Relaxed point defects in InGaAuAgO4 (Pmma)

Each is one defect in a periodic cell, named by the atoms that it adds and removes. Nearby atoms may have rearranged, and its site needn't be the most stable one. Unless it was free, the lattice is the bulk crystal's, which may come from another functional.

One interstitial Ga atom (Ag12Au12Ga13In12O48, charge +1), loosely relaxed in r2SCAN:
97
Lattice="0 0 10.8967 0 -9.485 5.4484 12.4233 0 0" pbc="T T T"
In 12.099 0.001 0.044
O 7.168 -1.553 1.048
Ag 9.261 -1.62 1.006
O 11.371 -1.657 1.08
Au 3.035 0 1.826
Au 3.117 -3.176 1.949
O 5.156 -3.168 1.917
O 0.958 0.001 1.893
O 1.073 -3.147 1.95
Ga 0.015 -4.742 2.747
Ga 6.186 -1.571 2.719
Ga 12.399 -1.579 2.745
O 11.38 -3.174 3.542
O 7.271 -3.144 3.51
O 7.237 0 3.521
O 11.336 0 3.53
Au 9.323 -3.165 3.572
Au 9.285 -0.001 3.566
O 1.031 -4.739 4.422
O 5.227 -4.731 4.4
O 0.99 -1.57 4.411
O 5.195 -1.588 4.402
Ag 3.095 -1.476 4.449
Ag 3.193 -7.049 4.638
Ag 3.132 -4.365 4.552
In 6.266 -6.32 5.433
In 6.239 -3.159 5.443
In 6.198 -0.001 5.446
In 0.038 -6.325 5.465
In 0.005 -3.161 5.465
In 12.387 -0.001 5.45
Ag 9.348 -4.74 6.426
Ag 9.307 -1.591 6.411
O 7.168 -7.93 6.495
Ag 9.261 -7.859 6.452
O 11.37 -7.828 6.528
O 7.229 -4.745 6.488
O 11.466 -4.744 6.515
O 7.199 -1.577 6.489
O 11.42 -1.591 6.495
Au 3.098 -0.004 7.34
O 5.105 -9.483 7.378
O 1.072 -6.337 7.397
Au 3.118 -6.319 7.379
O 5.156 -6.315 7.365
Au 3.118 -3.165 7.357
O 5.16 -3.178 7.367
O 1.072 -3.143 7.407
Ga 6.186 -7.912 8.167
Ga 12.401 -7.905 8.192
Ga 6.234 -4.75 8.165
Ga 0.014 -4.743 8.194
Ga 6.216 -1.586 8.166
Ga 12.391 -1.579 8.171
O 7.296 -3.188 8.945
O 11.309 -0.001 8.942
O 7.271 -6.34 8.958
Au 9.322 -6.328 9.02
O 11.378 -6.314 8.991
Au 9.343 -3.178 9.014
O 11.403 -3.155 8.999
O 7.237 -0.001 8.963
Au 9.264 -0.003 8.98
O 5.227 -4.753 9.846
O 5.244 -1.615 9.826
Ag 3.096 -8.001 9.904
O 0.991 -7.915 9.861
O 5.197 -7.896 9.852
O 1.033 -4.748 9.867
O 0.971 -1.454 9.877
Ag 3.133 -5.106 9.959
Ag 3.2 -2.424 10.124
In 0.005 -6.323 10.912
In 6.24 -6.324 10.89
In 0.04 -3.159 10.913
In 6.27 -3.164 10.88
O 7.199 -7.907 11.937
Ag 9.307 -7.889 11.859
O 11.421 -7.894 11.943
O 7.23 -4.738 11.937
Ag 9.349 -4.739 11.876
O 11.468 -4.739 11.963
O 1.031 -9.484 12.829
O 5.143 -9.484 12.81
Au 3.119 -6.317 12.791
O 5.161 -6.303 12.812
O 1.073 -6.338 12.853
Ga 6.217 -7.898 13.615
Ga 12.391 -7.906 13.618
Ga 6.232 -4.733 13.614
O 7.294 -6.298 14.394
O 11.403 -6.331 14.446
Au 9.342 -6.313 14.462
O 0.97 -8.028 15.321
O 5.242 -7.868 15.272
Ga 2.487 -9.482 15.352
In 6.129 -9.483 16.329

One interstitial Ga atom (Ag12Au12Ga13In12O48, charge +2, atomic moments summing to 0.9 μB), loosely relaxed in r2SCAN:
97
Lattice="0 0 10.8967 0 -9.485 5.4484 12.4233 0 0" pbc="T T T"
In 12.033 0 0.054
Ag 9.251 -1.64 1.011
O 11.368 -1.667 1.08
O 7.16 -1.557 1.051
Au 3.116 -3.154 1.897
O 5.149 -3.173 1.918
O 5.069 0.001 1.899
O 1.075 -3.149 1.953
Ga 6.236 -4.736 2.721
Ga 6.175 -1.579 2.717
Ga 12.399 -1.587 2.744
Ga 0.021 -4.753 2.756
O 11.387 -3.181 3.547
O 7.267 -3.145 3.514
O 7.219 -0.003 3.505
O 11.34 -0.002 3.512
Au 9.323 -3.165 3.579
O 1.036 -4.751 4.43
O 5.229 -4.738 4.402
O 1.002 -1.561 4.407
O 5.179 -1.583 4.4
Ag 3.094 -1.476 4.418
Ag 3.137 -4.389 4.518
Ag 3.226 -7.089 4.63
In 6.275 -6.316 5.438
In 6.234 -3.161 5.444
In 6.197 -0.002 5.442
In 12.387 0 5.444
In 0.037 -6.316 5.485
In 0.016 -3.157 5.468
Ag 9.349 -4.72 6.438
Ag 9.308 -1.582 6.401
O 7.16 -7.93 6.499
Ag 9.251 -7.839 6.458
O 11.368 -7.817 6.528
O 7.232 -4.742 6.493
O 11.471 -4.727 6.53
O 7.193 -1.572 6.486
O 11.43 -1.581 6.496
Au 3.016 -9.471 7.185
O 0.961 -9.482 7.315
Au 3.118 -6.311 7.349
Au 3.124 -3.151 7.341
O 1.075 -6.332 7.402
O 5.152 -6.312 7.369
O 5.162 -3.175 7.369
O 1.081 -3.128 7.414
O 1.047 0.001 7.408
O 5.127 -0.002 7.378
Ga 6.175 -7.91 8.166
Ga 12.399 -7.897 8.192
Ga 6.238 -4.752 8.168
Ga 0.023 -4.732 8.204
Ga 6.224 -1.594 8.168
Ga 12.392 -1.583 8.171
O 11.32 -0.003 8.946
Au 9.276 -9.483 8.996
O 7.268 -6.346 8.964
Au 9.323 -6.319 9.028
O 11.387 -6.307 8.996
O 7.301 -3.185 8.951
Au 9.349 -3.156 9.023
O 11.419 -3.13 9.02
O 7.239 -0.003 8.955
Au 9.267 -0.001 8.977
O 5.179 -7.905 9.849
O 5.244 -1.613 9.828
Ag 3.094 -8 9.869
O 1.002 -7.922 9.856
O 1.037 -4.734 9.879
O 5.229 -4.749 9.85
O 1.005 -1.427 9.891
Ag 3.138 -5.086 9.965
Ag 3.225 -2.389 10.084
In 0.016 -6.327 10.917
In 6.233 -6.327 10.892
In 0.037 -3.169 10.932
In 6.275 -3.171 10.886
In 6.148 -0.001 10.878
Ag 9.307 -7.895 11.849
O 7.191 -7.915 11.935
O 11.431 -7.904 11.945
Ag 9.348 -4.759 11.888
O 7.23 -4.746 11.942
O 11.471 -4.757 11.978
Au 3.122 -6.312 12.791
O 5.16 -6.31 12.818
Au 3.101 -9.48 12.864
O 1.08 -6.354 12.863
Ga 6.223 -7.895 13.616
Ga 12.39 -7.903 13.62
O 7.299 -6.305 14.399
O 11.418 -6.359 14.469
Au 9.349 -6.33 14.473
Ga 2.36 -9.482 15.339
O 1.003 -8.057 15.339
O 5.244 -7.876 15.277

One interstitial Au atom (Ag12Au13Ga12In12O48, charge +1), loosely relaxed in r2SCAN:
97
Lattice="0 0 10.8967 0 -9.485 5.4484 12.4233 0 0" pbc="T T T"
In 6.212 -0.007 0.013
In 12.387 -0.025 0.023
O 7.183 -1.62 1.062
O 11.411 -1.64 1.067
Au 3.084 -3.194 1.909
O 5.134 -3.185 1.941
O 1.023 -0.024 1.944
Au 3.08 -0.017 1.893
O 5.135 -0.01 1.931
O 1.035 -3.202 1.955
Ga 6.185 -4.754 2.732
Ga 12.396 -4.768 2.74
Ga 6.184 -1.591 2.725
Ga 12.397 -1.611 2.735
O 7.251 -3.185 3.536
O 11.332 -3.195 3.543
O 7.251 -0.013 3.53
O 11.331 -0.029 3.536
Au 9.291 -3.193 3.587
Au 9.291 -0.024 3.553
O 0.96 -4.771 4.417
O 5.186 -4.749 4.404
O 0.964 -1.604 4.41
O 5.199 -1.59 4.402
Ag 3.073 -4.769 4.489
Ag 3.082 -1.597 4.475
In 6.142 -6.326 5.458
In 12.405 -6.343 5.469
In 6.168 -3.17 5.457
In 12.42 -3.182 5.466
In 6.173 -0.005 5.452
In 12.413 -0.02 5.459
Au 9.341 -9.239 6.241
Ag 9.233 -6.666 6.347
Ag 9.296 -4.067 6.335
Ag 9.293 -1.338 6.394
O 7.179 -7.881 6.52
O 11.387 -7.905 6.53
O 11.389 -4.752 6.515
O 7.192 -4.745 6.503
O 7.194 -1.578 6.495
O 11.391 -1.592 6.501
O 1.022 -6.333 7.398
Au 3.074 -6.324 7.357
O 5.126 -6.314 7.393
O 1.028 -3.168 7.396
Au 3.081 -3.162 7.355
O 5.135 -3.153 7.386
O 1.026 -0.014 7.389
Au 3.079 -0.006 7.35
O 5.133 -0.002 7.379
Ga 6.183 -7.909 8.179
Ga 12.392 -7.923 8.189
Ga 12.39 -4.762 8.189
Ga 6.192 -4.746 8.178
Ga 6.181 -1.584 8.175
Ga 12.4 -1.601 8.182
Au 9.292 -0.01 8.937
O 7.251 -6.325 8.993
O 11.331 -6.338 9.005
O 7.252 -3.162 8.976
Au 9.295 -3.172 9.013
O 11.338 -3.177 8.987
O 7.255 -0.002 8.957
O 11.33 -0.02 8.965
Au 9.292 -6.333 9.082
O 0.964 -7.927 9.859
Ag 3.079 -7.926 9.919
O 5.194 -7.914 9.852
O 0.97 -4.766 9.859
Ag 3.082 -4.751 9.923
O 5.194 -4.748 9.852
O 0.964 -1.59 9.858
Ag 3.085 -1.573 9.939
O 5.204 -1.575 9.854
In 6.163 -6.333 10.904
In 12.422 -6.347 10.915
In 0.015 -3.189 10.911
In 6.16 -3.173 10.901
Ag 9.292 -2.361 11.797
O 7.194 -7.911 11.943
Ag 9.293 -7.935 11.859
Ag 9.293 -5.054 11.863
O 7.189 -4.763 11.947
O 11.392 -7.927 11.952
O 11.399 -4.775 11.954
O 1.027 -6.353 12.848
Au 3.08 -6.341 12.806
O 5.132 -6.339 12.835
Ga 6.179 -7.91 13.624
Ga 12.4 -7.924 13.636
O 7.246 -6.334 14.427
Au 9.288 -6.337 14.437
O 11.328 -6.347 14.429
O 0.952 -7.93 15.317
O 5.198 -7.923 15.304
Ag 3.076 -7.936 15.394

One interstitial In atom (Ag12Au12Ga12In13O48, charge +3), loosely relaxed in r2SCAN:
97
Lattice="0 0 10.8967 0 -9.485 5.4484 12.4233 0 0" pbc="T T T"
In 0.022 -0.004 0.016
O 7.294 -1.468 1.032
O 11.34 -1.543 1.063
O 1.042 -3.148 1.932
Au 3.112 -3.13 1.87
O 5.191 -3.12 1.896
O 1.016 -0.002 1.949
Ga 0.007 -4.747 2.733
Ga 6.209 -1.579 2.732
Ga 12.399 -1.587 2.734
O 11.351 -3.166 3.531
O 7.283 -3.142 3.507
Au 9.318 -3.168 3.571
Au 9.321 -0.001 3.644
O 11.331 -0.007 3.565
O 0.988 -4.748 4.405
O 5.237 -4.734 4.383
O 0.976 -1.579 4.409
O 5.225 -1.574 4.405
Ag 3.112 -4.731 4.46
Ag 3.099 -1.598 4.487
In 6.229 -6.313 5.437
In 6.198 -3.157 5.444
In 0.011 -6.325 5.464
In 0.023 -3.163 5.459
In 0.035 -0.004 5.479
Ag 9.387 -6.835 6.306
Ag 9.326 -4.217 6.342
In 8.998 -9.475 6.425
O 7.293 -8.01 6.483
O 11.332 -7.953 6.516
O 7.235 -4.74 6.486
O 11.411 -4.74 6.502
O 7.229 -1.559 6.503
O 11.388 -1.573 6.506
Ag 9.311 -1.438 6.496
Au 3.109 -6.351 7.323
O 5.189 -6.354 7.347
Au 3.102 -3.159 7.337
Au 3.075 -9.484 7.375
O 5.149 -9.482 7.405
O 1.039 -6.343 7.381
O 1.043 -3.152 7.391
O 5.164 -3.159 7.367
O 1.025 -0.002 7.424
Ga 6.205 -7.899 8.182
Ga 12.397 -7.907 8.186
Ga 0.001 -4.747 8.182
Ga 6.209 -4.746 8.158
Ga 6.196 -1.591 8.172
Ga 12.403 -1.592 8.186
O 7.292 -9.482 8.987
O 7.28 -6.34 8.959
Au 9.315 -6.322 9.045
O 11.35 -6.33 8.984
O 7.282 -3.155 8.959
Au 9.316 -3.167 8.991
O 11.346 -3.17 8.978
O 7.248 0.001 9.032
O 11.307 -0.007 9.007
Au 9.28 -0.003 9.117
O 5.237 -4.745 9.833
O 5.194 -1.627 9.847
O 0.976 -7.914 9.857
Ag 3.097 -7.894 9.934
O 5.222 -7.908 9.854
Ag 3.112 -4.755 9.908
O 0.988 -4.746 9.853
O 0.956 -1.585 9.864
Ag 3.069 -1.647 9.92
In 6.161 -9.482 10.921
In 0.024 -6.329 10.908
In 6.196 -6.324 10.893
In 0.013 -3.168 10.91
In 6.233 -3.167 10.883
Ag 9.388 -2.625 11.726
Ag 9.325 -5.244 11.841
Ag 9.311 -8.035 11.931
O 7.234 -4.741 11.936
O 7.229 -7.92 11.952
O 11.389 -7.919 11.955
O 11.415 -4.754 11.953
Au 3.088 -9.482 12.835
O 1.044 -6.339 12.842
Au 3.103 -6.324 12.788
O 5.165 -6.319 12.818
O 5.156 -9.481 12.864
Ga 6.198 -7.888 13.623
Ga 12.402 -7.902 13.636
Ga 6.206 -4.731 13.605
O 7.283 -6.328 14.414
O 11.345 -6.327 14.431
Au 9.315 -6.325 14.458
O 0.956 -7.907 15.315
O 5.192 -7.854 15.298
Ag 3.068 -7.843 15.369
In 5.974 -9.483 16.332

One interstitial In atom (Ag12Au12Ga12In13O48, charge +1), loosely relaxed in r2SCAN:
97
Lattice="0 0 10.8967 0 -9.485 5.4484 12.4233 0 0" pbc="T T T"
In 9.199 -0.033 0.973
O 11.384 -1.571 1.084
O 7.196 -1.543 1.054
Au 3.085 -3.173 1.901
O 5.144 -3.168 1.923
O 1.028 -3.174 1.957
Ga 12.401 -4.751 2.746
Ga 6.179 -1.582 2.727
Ga 12.395 -1.583 2.75
O 7.253 -3.165 3.52
Au 9.294 -3.173 3.595
O 11.335 -3.173 3.551
O 11.339 -0.001 3.578
O 0.967 -4.753 4.423
O 5.205 -4.749 4.394
O 0.973 -1.586 4.418
O 5.186 -1.587 4.397
Ag 3.086 -4.759 4.485
Ag 3.08 -1.6 4.478
In 6.192 -6.321 5.448
In 6.168 -3.158 5.443
In 0.012 -9.484 5.47
In 12.407 -6.324 5.476
In 0.005 -3.161 5.47
In 0.007 0 5.473
Ag 9.304 -6.875 6.253
Ag 9.301 -4.254 6.393
Ag 9.293 -1.46 6.429
O 7.193 -7.938 6.496
O 11.385 -7.914 6.527
O 7.204 -4.724 6.49
O 11.394 -4.724 6.517
O 7.184 -1.573 6.483
O 11.4 -1.58 6.506
Au 3.083 -6.303 7.347
Au 3.083 -3.153 7.35
O 1.021 -9.483 7.408
Au 3.069 -9.481 7.369
O 5.12 -9.481 7.389
O 1.027 -6.306 7.402
O 5.142 -6.309 7.37
O 5.136 -3.153 7.373
O 1.031 -3.149 7.403
Ga 6.179 -7.897 8.172
Ga 12.394 -7.899 8.195
Ga 6.187 -4.732 8.165
Ga 12.403 -4.732 8.196
Ga 6.181 -1.574 8.163
Ga 12.396 -1.574 8.191
O 7.235 -9.484 8.997
O 7.253 -6.32 8.96
Au 9.294 -6.32 9.009
O 11.336 -6.315 8.993
Au 9.296 -3.152 8.986
O 11.336 -3.153 8.992
O 7.255 -3.148 8.963
Au 9.28 -0.001 8.993
O 11.348 0 8.981
Au 9.288 -9.483 9.127
O 5.188 -7.893 9.844
O 5.206 -4.732 9.843
O 5.181 -1.601 9.841
O 0.97 -7.897 9.866
Ag 3.079 -7.884 9.928
O 0.969 -4.734 9.87
Ag 3.087 -4.733 9.936
O 0.964 -1.584 9.871
Ag 3.072 -1.604 9.929
In 6.15 -9.483 10.897
In 0 -6.323 10.918
In 6.171 -6.322 10.889
In 6.195 -3.159 10.898
In 12.413 -3.161 10.927
Ag 9.298 -5.287 11.767
Ag 9.318 -2.668 11.769
Ag 9.293 -8.057 11.884
O 7.186 -7.908 11.934
O 7.203 -4.754 11.937
O 11.399 -7.907 11.955
O 11.393 -4.756 11.963
O 1.03 -9.484 12.847
Au 3.076 -9.481 12.799
O 5.122 -9.482 12.82
Au 3.083 -6.323 12.793
O 5.136 -6.327 12.818
O 1.03 -6.332 12.851
Ga 6.179 -7.907 13.612
Ga 12.397 -7.91 13.639
Ga 6.187 -4.747 13.611
O 7.212 -9.484 14.415
O 7.254 -6.331 14.406
Au 9.294 -6.313 14.404
O 11.331 -6.33 14.433
O 0.963 -7.899 15.317
O 5.179 -7.878 15.287
Ag 3.07 -7.883 15.374
In 6.075 -9.481 16.335

One interstitial In atom (Ag12Au12Ga12In13O48, charge +2, atomic moments summing to 0.9 μB), loosely relaxed in r2SCAN:
97
Lattice="0 0 10.8967 0 -9.485 5.4484 12.4233 0 0" pbc="T T T"
In 9.172 -0.04 0.984
O 7.241 -1.514 1.051
O 11.338 -1.541 1.075
O 1.02 -3.154 1.943
Au 3.086 -3.152 1.882
O 5.154 -3.147 1.914
Ga 12.403 -4.743 2.741
Ga 6.188 -1.581 2.731
Ga 12.389 -1.581 2.744
O 7.258 -3.158 3.518
O 11.331 -3.163 3.542
Au 9.295 -3.173 3.583
Au 9.293 0 3.635
O 0.963 -4.747 4.416
O 5.209 -4.744 4.392
O 0.966 -1.58 4.414
O 5.195 -1.581 4.401
Ag 3.086 -4.748 4.473
Ag 3.08 -1.599 4.478
In 6.196 -6.319 5.449
In 6.168 -3.157 5.445
In 0.03 -9.483 5.466
In 12.404 -6.322 5.472
In 0.005 -3.157 5.466
Ag 9.312 -6.88 6.268
Ag 9.3 -4.255 6.371
Ag 9.293 -1.458 6.45
O 7.233 -7.967 6.497
O 11.347 -7.938 6.521
O 7.207 -4.729 6.491
O 11.39 -4.727 6.511
O 7.199 -1.568 6.494
O 11.386 -1.572 6.507
Au 3.085 -6.324 7.332
Au 3.083 -3.157 7.342
O 1.014 -9.482 7.404
Au 3.069 -9.482 7.368
O 5.13 -9.483 7.395
O 1.021 -6.322 7.39
O 5.153 -6.33 7.364
O 5.139 -3.154 7.373
O 1.027 -3.149 7.399
Ga 6.187 -7.9 8.179
Ga 12.39 -7.898 8.192
Ga 6.185 -4.738 8.165
Ga 12.404 -4.737 8.19
Ga 6.181 -1.581 8.171
Ga 12.394 -1.579 8.189
O 7.253 -9.484 9
O 11.327 -9.484 9.019
O 7.256 -6.326 8.962
Au 9.295 -6.32 9.012
O 11.332 -6.32 8.987
O 7.259 -3.151 8.964
Au 9.295 -3.161 8.974
O 11.33 -3.155 8.986
O 7.229 0.001 8.993
O 11.328 0 8.996
Au 9.28 -0.002 9.054
O 5.209 -4.736 9.841
O 5.186 -1.609 9.849
O 0.966 -7.901 9.862
Ag 3.08 -7.885 9.926
O 5.196 -7.899 9.85
O 0.964 -4.734 9.864
Ag 3.087 -4.737 9.922
O 0.955 -1.587 9.87
Ag 3.069 -1.619 9.928
In 0.016 -9.484 10.924
In 6.143 -9.484 10.911
In 0.003 -6.325 10.913
In 6.169 -6.322 10.894
In 6.2 -3.162 10.897
In 12.404 -3.158 10.921
Ag 9.322 -2.679 11.747
Ag 9.3 -5.295 11.789
Ag 9.293 -8.063 11.9
O 7.199 -7.914 11.942
O 7.208 -4.75 11.939
O 11.386 -7.912 11.956
O 11.391 -4.753 11.959
Au 3.076 -9.482 12.813
O 5.13 -9.483 12.843
O 1.026 -6.33 12.847
Au 3.083 -6.32 12.789
O 5.14 -6.326 12.821
O 1.023 -9.483 12.859
Ga 6.181 -7.9 13.619
Ga 12.394 -7.903 13.637
Ga 6.187 -4.741 13.611
O 7.259 -6.329 14.412
Au 9.294 -6.317 14.416
O 11.328 -6.327 14.432
O 0.955 -7.894 15.316
O 5.183 -7.872 15.295
Ag 3.067 -7.867 15.372
In 6.046 -9.482 16.337

O in place of one Ag atom (Ag11Au12Ga12In12O49, charge -1), loosely relaxed in r2SCAN:
96
Lattice="0 0 10.8967 0 -9.485 5.4484 12.4233 0 0" pbc="T T T"
In 6.207 -0.003 0.013
O 7.212 -1.593 1.046
Ag 9.317 -1.58 0.976
O 11.428 -1.577 1.045
O 1.051 -3.155 1.926
Au 3.109 -3.161 1.905
O 5.161 -3.165 1.936
O 5.161 -0.013 1.924
Ga 12.421 -4.733 2.719
Ga 0.01 -1.57 2.716
Ga 6.216 -1.582 2.728
O 7.272 -3.174 3.52
Au 9.315 -3.169 3.55
O 11.364 -3.153 3.514
O 7.286 -0.035 3.525
Au 9.326 -0.009 3.566
O 0.977 -4.736 4.397
O 5.228 -4.739 4.411
O 0.984 -1.58 4.395
O 5.217 -1.592 4.395
Ag 3.105 -4.737 4.542
Ag 3.106 -1.435 4.467
In 12.422 -6.32 5.435
In -0.001 -3.161 5.445
In 6.206 -6.32 5.463
In 6.205 -3.152 5.452
In 0.031 -0.012 5.456
Ag 9.299 -7.902 6.434
Ag 9.315 -4.74 6.426
Ag 9.301 -1.559 6.408
O 7.195 -7.904 6.52
O 11.408 -7.902 6.467
O 7.21 -4.73 6.497
O 11.426 -4.745 6.494
O 7.186 -1.556 6.488
O 11.423 -1.582 6.489
Au 3.108 -9.457 7.328
Au 3.107 -6.351 7.332
Au 3.107 -3.168 7.349
O 1.045 -9.474 7.358
O 1.045 -6.333 7.361
O 5.161 -6.31 7.377
O 1.05 -3.163 7.374
O 5.158 -3.157 7.384
O 1.049 -0.004 7.383
Au 3.103 -0.007 7.376
O 5.15 0.001 7.405
Ga 0 -7.905 8.122
Ga 6.181 -7.906 8.199
Ga 0.008 -4.753 8.163
Ga 6.218 -4.743 8.18
Ga 6.205 -1.574 8.175
Ga 12.417 -1.587 8.168
O 11.385 -9.456 8.977
O 11.385 -6.353 8.976
O 7.286 -6.294 8.974
Au 9.327 -6.327 9.015
O 7.273 -3.151 8.968
Au 9.316 -3.163 9.001
O 11.364 -3.171 8.962
O 7.273 -0.001 8.983
Au 9.314 -0.001 9.003
O 1.015 -7.904 9.822
O 2.531 -7.902 9.799
O 5.231 -7.904 9.83
O 0.984 -4.743 9.841
O 5.218 -4.73 9.845
O 0.975 -1.584 9.844
Ag 3.106 -4.882 9.908
O 5.229 -1.584 9.858
Ag 3.105 -1.591 9.962
In 6.144 -9.459 10.888
In 0.035 -6.31 10.904
In 6.143 -6.35 10.889
In 0.002 -3.16 10.893
In 6.206 -3.171 10.9
In 12.421 -0.001 10.884
Ag 9.316 -7.901 11.849
O 11.451 -7.902 11.911
O 7.187 -4.768 11.936
Ag 9.302 -4.763 11.854
O 11.426 -4.739 11.936
O 7.201 -7.904 11.96
O 1.049 -6.316 12.836
Au 3.104 -6.323 12.832
O 5.151 -6.324 12.857
Ga 0.002 -7.902 13.612
Ga 6.214 -7.904 13.63
Ga 6.205 -4.752 13.624
O 11.361 -9.482 14.403
O 7.274 -6.325 14.433
O 11.361 -6.324 14.403
Au 9.315 -6.328 14.452
O 0.979 -7.903 15.291
O 5.233 -7.905 15.311
Ag 3.109 -7.907 15.421

O in place of one Ga atom (Ag12Au12Ga11In12O49, charge +1), loosely relaxed in r2SCAN:
96
Lattice="0 0 10.8967 0 -9.485 5.4484 12.4233 0 0" pbc="T T T"
O 7.215 -1.591 1.037
Ag 9.323 -1.606 0.977
O 11.41 -1.618 1.07
Au 3.154 -0.214 1.837
Au 3.1 -3.223 1.921
O 5.148 -3.171 1.927
O 1.188 -0.334 1.857
O 5.18 -0.018 1.907
O 1.063 -3.246 1.967
Ga 6.215 -1.586 2.715
Ga 12.411 -4.785 2.753
Ga 12.417 -1.634 2.751
O 7.269 -3.174 3.509
O 7.244 -0.014 3.521
Au 9.326 -3.208 3.558
O 11.369 -3.244 3.56
Au 9.27 -0.192 3.618
O 11.236 -0.345 3.659
O 0.992 -4.788 4.421
O 5.212 -4.753 4.394
O 1.018 -1.591 4.449
O 5.202 -1.592 4.391
Ag 3.094 -4.813 4.485
Ag 3.105 -1.617 4.505
In 6.244 -6.321 5.434
In 6.206 -3.161 5.439
In 12.328 -0.057 5.438
In 12.408 -9.456 5.543
In 12.405 -6.358 5.547
In 0.025 -3.187 5.477
O 11.303 -7.91 6.321
Ag 9.324 -4.698 6.415
Ag 9.307 -1.564 6.418
O 7.226 -7.905 6.503
Ag 9.312 -7.906 6.521
O 7.222 -4.727 6.478
O 11.405 -4.706 6.514
O 7.193 -1.569 6.48
O 11.408 -1.615 6.538
Au 3.162 -6.085 7.272
O 1.199 -5.973 7.285
O 5.187 -6.297 7.352
O 1.068 -3.074 7.414
Au 3.105 -3.101 7.362
O 5.154 -3.148 7.373
Ga 6.229 -7.903 8.162
Ga 6.226 -4.732 8.162
Ga 12.422 -4.7 8.192
Ga 6.213 -1.577 8.162
Ga 12.419 -1.544 8.206
O 0.274 -7.933 8.54
O 7.249 -6.313 8.962
Au 9.282 -6.155 9.046
O 7.276 -3.148 8.96
Au 9.333 -3.107 9.023
O 11.377 -3.093 9.003
O 11.252 -6.002 9.089
Ag 3.103 -7.888 9.563
O 1.007 -7.907 9.715
O 5.196 -7.901 9.808
O 5.209 -4.728 9.834
O 5.219 -1.57 9.84
O 1.015 -4.735 9.897
Ag 3.105 -4.716 9.937
O 0.997 -1.536 9.874
Ag 3.101 -1.538 9.918
In 6.177 -9.483 10.884
In 6.183 -6.319 10.882
In 12.32 -6.268 10.883
In 6.207 -3.158 10.888
In 0.023 -3.141 10.924
In 6.239 -0.002 10.885
O 7.19 -7.9 11.916
Ag 9.307 -7.921 11.86
O 11.43 -7.906 11.88
O 7.186 -4.749 11.931
Ag 9.298 -4.727 11.879
O 11.4 -4.713 11.984
O 1.051 -9.451 12.778
O 5.143 -9.475 12.817
Au 3.093 -9.444 12.751
O 1.044 -6.352 12.784
Au 3.086 -6.334 12.77
O 5.135 -6.334 12.819
Ga 0.015 -7.907 13.632
Ga 6.207 -7.903 13.61
Ga 6.203 -4.747 13.608
O 7.279 -9.474 14.396
Au 9.336 -9.46 14.42
O 11.378 -9.461 14.399
O 11.375 -6.359 14.405
O 7.274 -6.329 14.396
Au 9.331 -6.345 14.442
O 1.028 -7.905 15.32
O 5.223 -7.906 15.303
Ag 3.115 -7.893 15.358

O in place of one Ga atom (Ag12Au12Ga11In12O49, charge -1), loosely relaxed in r2SCAN:
96
Lattice="0 0 10.8967 0 -9.485 5.4484 12.4233 0 0" pbc="T T T"
In 0.051 -0.04 0.074
O 7.233 -1.574 1.041
Ag 9.344 -1.607 0.968
O 11.435 -1.666 1.062
O 1.258 -0.496 1.724
Au 3.207 -0.177 1.83
O 1.105 -3.348 1.927
Au 3.151 -3.259 1.897
O 5.198 -3.162 1.929
Ga 0.188 -1.76 2.639
Ga 6.226 -4.736 2.72
Ga 6.246 -1.576 2.724
O 11.392 -3.178 3.511
O 7.296 -3.149 3.524
Au 9.35 -3.14 3.546
O 0.966 -4.785 4.43
O 5.214 -4.721 4.388
O 0.975 -1.597 4.392
O 5.23 -1.574 4.391
Ag 3.081 -4.765 4.505
Ag 3.103 -1.597 4.472
In 6.175 -6.309 5.439
In 6.211 -3.15 5.444
In 12.396 -3.19 5.453
In 0.126 -0.004 5.51
In 12.419 -6.371 5.577
Ag 9.269 -7.867 6.309
O 11.294 -8.007 6.449
Ag 9.281 -4.722 6.425
Ag 9.323 -1.541 6.408
O 11.43 -1.538 6.45
O 7.194 -7.875 6.482
O 7.18 -4.736 6.491
O 11.358 -4.727 6.487
O 7.206 -1.569 6.491
Au 3.099 -6.188 7.306
O 1.112 -6.014 7.303
Au 3.079 -3.102 7.317
O 5.227 -9.467 7.391
O 5.143 -6.319 7.371
O 1.032 -3.08 7.358
O 5.14 -3.143 7.369
Ga 6.194 -7.881 8.17
Ga 6.18 -4.738 8.164
Ga 12.4 -4.733 8.186
Ga 6.207 -1.579 8.172
Ga 12.407 -1.569 8.193
O 11.928 -8.323 8.313
O 11.351 -9.475 8.78
Au 9.307 -9.412 8.948
O 7.275 -9.462 8.985
O 7.212 -6.334 8.958
O 7.255 -3.156 8.953
Au 9.31 -3.1 8.989
O 11.351 -3.061 8.956
O 11.371 0.001 9.001
Au 9.249 -6.171 9.056
O 11.205 -5.87 9.166
Ag 3.086 -7.916 9.832
O 5.193 -7.905 9.848
O 0.993 -1.613 9.849
O 1.028 -4.731 9.87
Ag 3.108 -4.723 9.925
O 5.212 -4.724 9.854
Ag 3.099 -1.601 9.939
O 5.227 -1.574 9.859
O 1.047 -7.938 9.987
In 12.387 -6.366 10.828
In 6.196 -9.475 10.899
In 6.181 -6.32 10.898
In 6.236 -3.157 10.892
In 12.407 -3.216 10.882
O 7.199 -7.895 11.937
Ag 9.315 -7.911 11.865
O 7.213 -4.751 11.936
Ag 9.335 -4.777 11.879
O 11.413 -7.947 11.95
O 11.439 -4.794 11.986
Au 3.114 -9.476 12.826
O 5.162 -9.48 12.832
O 1.038 -6.399 12.849
Au 3.086 -6.365 12.817
O 5.148 -6.323 12.83
O 1.07 -9.482 12.899
Ga 6.208 -7.897 13.62
Ga 0.02 -4.842 13.641
Ga 12.397 -7.916 13.668
O 7.272 -9.475 14.413
O 7.263 -6.317 14.417
Au 9.327 -9.476 14.47
O 11.358 -6.368 14.478
Au 9.316 -6.339 14.483
O 5.213 -7.906 15.298
O 0.978 -7.916 15.368
Ag 3.091 -7.905 15.433
In 6.229 -9.479 16.34
